Relaxed surfaces of ScRh (Pm-3m)

Miller indices refer to the conventional cell with roughly a = 3.2 Å. A slab's termination, or an adsorbate's site, needn't be the most stable one. Unless it was free, the lattice is the bulk crystal's, which may come from another functional.

A (110) slab (4 Rh and 4 Sc atoms), relaxed in r2SCAN:
8
Lattice="3.21 0 0 0 4.5396 0 0 0 21.7095" pbc="T T F"
Sc 0 0 7.401
Rh 1.605 2.27 7.611
Rh 1.605 0 9.686
Sc 0 2.27 9.713
Sc 0 0 11.997
Rh 1.605 2.27 12.023
Rh 1.605 0 14.099
Sc 0 2.27 14.308

A (110) slab with CO added as an adsorbate (1 C, 1 O, 8 Rh and 8 Sc atoms), relaxed in r2SCAN with the first 8 atoms held:
18
Lattice="3.21 4.5396 0 -3.21 4.5396 0 0 0 21.7095" pbc="T T F"
Sc 0 0 6.151
Sc 0 4.54 6.151
Rh -1.605 2.27 6.361
Rh 1.605 2.27 6.361
Rh -1.605 4.54 8.436
Rh 1.605 4.54 8.436
Sc 0 2.27 8.463
Sc 0 6.809 8.463
Sc -3.183 4.54 10.715
Sc -0.028 4.54 10.715
Rh 1.605 2.325 10.807
Rh 1.605 6.754 10.808
Rh -1.606 4.543 12.813
Rh 1.604 4.544 13.023
Sc -0.001 2.271 13.07
Sc -0.001 6.811 13.07
C 1.599 4.511 14.874
O 1.597 4.49 16.032

A (110) slab with CO added as an adsorbate (1 C, 1 O, 8 Rh and 8 Sc atoms), relaxed in r2SCAN with the first 8 atoms held:
18
Lattice="3.21 4.5396 0 -3.21 4.5396 0 0 0 21.7095" pbc="T T F"
Sc 0 0 6.151
Sc 0 4.54 6.151
Rh -1.605 2.27 6.361
Rh 1.605 2.27 6.361
Rh -1.605 4.54 8.436
Rh 1.605 4.54 8.436
Sc 0 2.27 8.463
Sc 0 6.809 8.463
Sc 0 4.538 10.72
Sc 0 9.077 10.696
Rh -1.605 6.807 10.809
Rh 1.605 6.807 10.809
Rh -1.418 4.535 12.929
Rh 1.418 4.535 12.929
Sc 0 2.109 13.091
Sc 0 6.961 13.092
C 0 4.53 14.415
O 0 4.527 15.597
